Relaxed crystal structures

BaMgO2 (P3121), relaxed in HSEsol:
{"group": "P3_121", "cell": {"a": 5.843, "c": 6.685}, "sites": [["Ba", "3a", 0.3456, 0, "1/3"], ["Mg", "3b", 0.4238, 0, "5/6"], ["O", "6c", 0.128, 0.7006, 0.9588]]}

NaMgBO3 (P63/mmc), relaxed in r2SCAN:
{"group": "P6_3/mmc", "cell": {"a": 5.072, "c": 5.52}, "sites": [["Mg", "2a", 0, 0, 0], ["Na", "2c", "1/3", "2/3", 0.25], ["B", "2d", "1/3", "2/3", 0.75], ["O", "6h", 0.823, 0.646, 0.25]]}
